Relaxed surfaces of Mg2RhTiTaO8 (C2)

Miller indices refer to the conventional cell with roughly a = 9.8 Å, b = 5.9 Å, c = 5.1 Å, beta = 101.0°. A slab's termination, or an adsorbate's site, needn't be the most stable one. Unless it was free, the lattice is the bulk crystal's, which may come from another functional.

A (100) slab (6 Mg, 24 O, 3 Rh, 3 Ta and 3 Ti atoms), relaxed in r2SCAN:
39
Lattice="5.0888 0 0 0 5.9439 0 0 0 28.7389" pbc="T T F"
Mg 1.801 5.895 8.025
O 0.87 1.569 8.316
O 0.811 4.351 8.389
O 3.631 0.013 8.467
O 3.55 3.015 8.504
Ta 4.401 1.499 9.493
Rh 1.798 2.982 9.505
Ti 4.415 4.477 9.568
O 0.093 0.025 10.54
O 0.079 2.999 10.606
O 2.763 1.577 10.698
O 2.754 4.361 10.679
Mg 1.783 5.941 11.604
Mg 2.57 2.959 12.281
O 1.573 1.379 13.172
O 1.585 4.576 13.155
O 4.281 0.01 13.329
O 4.248 2.962 13.378
Rh 2.544 0.029 14.369
Ti 0 1.443 14.369
Ta 0 4.367 14.369
O 0.808 0.01 15.41
O 0.841 2.962 15.361
O 3.516 1.379 15.567
O 3.504 4.576 15.583
Mg 2.519 2.959 16.458
Mg 3.306 5.941 17.135
O 2.326 1.577 18.041
O 5.01 2.999 18.133
O 2.335 4.361 18.059
O 4.996 0.025 18.199
Ta 0.687 1.499 19.246
Rh 3.291 2.982 19.234
Ti 0.674 4.477 19.171
O 1.539 3.015 20.235
O 1.458 0.013 20.272
O 4.278 4.351 20.349
O 4.219 1.569 20.423
Mg 3.287 5.895 20.714

A (31-1) slab (8 Mg, 32 O, 4 Rh, 4 Ta and 4 Ti atoms), relaxed in r2SCAN with the first 22 atoms held:
52
Lattice="7.1598 0 0 0.6189 7.8002 0 0 0 25.1025" pbc="T T F"
O 3.472 2.757 10.596
Ta 5.339 3.486 10.61
Mg 1.726 3.803 11.053
O 4.467 5.286 11.094
Rh 6.221 6.291 11.22
Mg 2.968 0.918 11.421
O 0.828 7.271 11.36
Ti 6.555 1.159 11.906
O 1.193 1.98 11.871
O 4.822 0.213 12.009
O 5.768 2.922 12.393
O 2.012 4.876 12.709
O 2.966 7.612 13.076
O 6.558 5.832 13.225
Ta 1.266 6.561 13.24
O 6.935 0.56 13.724
Mg 4.813 6.878 13.682
Rh 1.528 1.566 13.85
O 3.295 2.546 13.989
Mg 6.055 3.993 14.051
Ti 2.481 4.234 14.535
O 4.279 5.055 14.501
O 3.612 6.61 7.515
O 3.911 1.375 7.866
O 0.944 7.548 8.007
Ta 2.123 0.422 8.185
O 1.469 2.235 8.204
Mg 5.7 0.634 8.492
Rh 3.178 3.092 8.623
O 4.939 4.141 8.728
Mg 0.612 5.847 9.033
Ti 4.069 5.804 9.109
O 2.348 4.879 9.346
O 5.86 6.657 9.253
O 3.194 7.603 9.864
O 6.074 1.786 10.068
O 7.052 4.534 10.454
O 0.724 3.276 14.61
O 1.698 6.016 15.019
O 4.526 0.241 15.249
O 5.425 2.916 15.724
O 1.873 1.128 15.832
Ta 3.729 1.914 16.024
Mg 7.135 1.916 16.039
O 2.772 3.656 16.354
Rh 4.539 4.737 16.44
O 6.274 5.607 16.591
Mg 2.054 7.126 16.637
Ti 5.713 7.304 16.884
O 6.8 0.215 17.048
O 3.871 6.422 17.202
O 4.173 1.166 17.629
